Relaxed crystal structures

BaSrZrNbO6 (P4mm), relaxed in r2SCAN:
{"group": "P4mm", "cell": {"a": 4.122, "c": 8.26}, "sites": [["Ba", "1a", 0, 0, 0.255], ["Sr", "1a", 0, 0, 0.7611], ["Nb", "1b", 0.5, 0.5, 0.0056], ["Zr", "1b", 0.5, 0.5, 0.5124], ["O", "1b", 0.5, 0.5, 0.2546], ["O", "1b", 0.5, 0.5, 0.7643], ["O", "2c", 0.5, 0, 1.0034], ["O", "2c", 0.5, 0, 0.5177]]}

BaSrZrNbO6 (F-43m), relaxed in HSE06:
{"group": "F-43m", "cell": {"a": 8.217}, "sites": [["Ba", "4a", 0, 0, 0], ["Sr", "4b", 0.5, 0.5, 0.5], ["Zr", "4c", 0.25, 0.25, 0.25], ["Nb", "4d", 0.75, 0.75, 0.75], ["O", "24g", 0.5048, 0.25, 0.25]]}

Sr2TaNb4O9 (P4/mmm), relaxed in r2SCAN:
{"group": "P4/mmm", "cell": {"a": 4.147, "c": 12.057}, "sites": [["Sr", "2g", 0, 0, 0.1751], ["Ta", "1c", 0.5, 0.5, 0], ["Nb", "2e", 0, 0.5, 0.5], ["Nb", "2h", 0.5, 0.5, 0.3362], ["O", "1b", 0, 0, 0.5], ["O", "2f", 0, 0.5, 0], ["O", "2h", 0.5, 0.5, 0.1603], ["O", "4i", 0, 0.5, 0.3225]]}
